Relaxed point defects in ZrSi (Cmcm)

Each is one defect in a periodic cell, named by the atoms that it adds and removes. Nearby atoms may have rearranged, and its site needn't be the most stable one. Unless it was free, the lattice is the bulk crystal's, which may come from another functional.

Pt in place of one Zr atom (PtSi24Zr23), relaxed in r2SCAN:
48
Lattice="0 -9.9453 0 5.6521 4.9726 -7.5214 5.6521 -4.9726 7.5214" pbc="T T T"
Pt 6.269 -3.189 -6.585
Si 5.664 -0.786 -6.579
Si 3.8 -4.189 -4.756
Zr 5.643 -6.402 -4.711
Si 7.51 -4.196 -4.711
Zr 3.771 -1.46 -4.719
Zr 7.562 -1.415 -4.664
Si 5.643 0.769 -4.713
Si 3.758 -5.724 -2.854
Si 7.54 -5.756 -2.816
Zr 5.644 -3.541 -2.837
Si 5.638 -0.789 -2.827
Zr 3.752 1.442 -2.821
Zr 7.519 1.428 -2.82
Zr 1.911 -6.387 -0.974
Zr 5.639 -6.414 -0.958
Si 1.861 -9.169 -0.928
Si 5.636 -9.178 -0.947
Si 9.453 -9.162 -0.881
Zr 9.424 -6.433 -0.918
Si 3.763 -4.198 -0.949
Si 7.527 -4.216 -0.935
Zr 7.513 -1.453 -0.929
Zr 3.748 -1.439 -0.928
Zr 3.787 -8.494 0.942
Zr 7.485 -8.517 0.942
Si 7.527 -5.778 0.942
Si 3.776 -5.74 0.942
Zr 1.881 -3.563 0.942
Zr 5.64 -3.537 0.942
Zr 9.401 -3.536 0.942
Si 1.876 -0.81 0.942
Si 5.637 -0.776 0.942
Si 9.393 -0.796 0.942
Zr 3.747 -11.383 2.812
Zr 7.513 -11.398 2.813
Si 5.636 -9.179 2.832
Zr 5.639 -6.414 2.843
Si 3.763 -4.198 2.834
Si 7.528 -4.216 2.82
Si 5.638 -10.734 4.711
Zr 3.752 -8.504 4.705
Zr 7.519 -8.518 4.705
Si 7.54 -5.756 4.7
Si 3.758 -5.724 4.738
Zr 5.644 -3.54 4.722
Si 5.643 -9.176 6.597
Zr 5.643 -6.402 6.595

Pt in place of one Si atom (PtSi23Zr24), relaxed in r2SCAN:
48
Lattice="0 -9.9453 0 5.6521 4.9726 -7.5214 5.6521 -4.9726 7.5214" pbc="T T T"
Zr 5.652 -3.542 -6.581
Pt 5.652 -0.734 -6.581
Zr 5.652 -6.413 -4.707
Si 3.772 -4.196 -4.701
Si 7.533 -4.196 -4.701
Zr 3.743 -1.455 -4.677
Zr 7.562 -1.455 -4.677
Si 5.652 0.767 -4.713
Si 3.778 -5.75 -2.831
Si 7.526 -5.75 -2.831
Zr 5.652 -3.524 -2.819
Si 5.652 -0.777 -2.815
Zr 3.771 1.439 -2.829
Zr 7.533 1.439 -2.829
Zr 1.909 -6.428 -0.964
Zr 9.395 -6.428 -0.964
Si 1.88 -9.169 -0.941
Si 5.652 -9.171 -0.941
Si 9.424 -9.169 -0.941
Zr 5.652 -6.412 -0.936
Si 3.77 -4.203 -0.943
Si 7.534 -4.203 -0.943
Zr 3.768 -1.445 -0.933
Zr 7.536 -1.445 -0.933
Zr 3.772 -8.508 0.94
Zr 7.532 -8.508 0.94
Si 3.758 -5.752 0.94
Si 7.546 -5.752 0.94
Zr 1.919 -3.489 0.94
Zr 5.652 -3.532 0.94
Zr 9.385 -3.489 0.94
Si 1.882 -0.767 0.94
Si 5.652 -0.781 0.94
Si 9.422 -0.767 0.94
Zr 3.768 -11.39 2.813
Zr 7.536 -11.39 2.813
Si 5.652 -9.171 2.821
Zr 5.652 -6.412 2.817
Si 3.77 -4.203 2.823
Si 7.534 -4.203 2.823
Si 5.652 -10.722 4.696
Zr 3.771 -8.507 4.709
Zr 7.533 -8.507 4.709
Si 3.778 -5.75 4.712
Si 7.526 -5.75 4.712
Zr 5.652 -3.524 4.7
Si 5.652 -9.178 6.593
Zr 5.652 -6.413 6.587
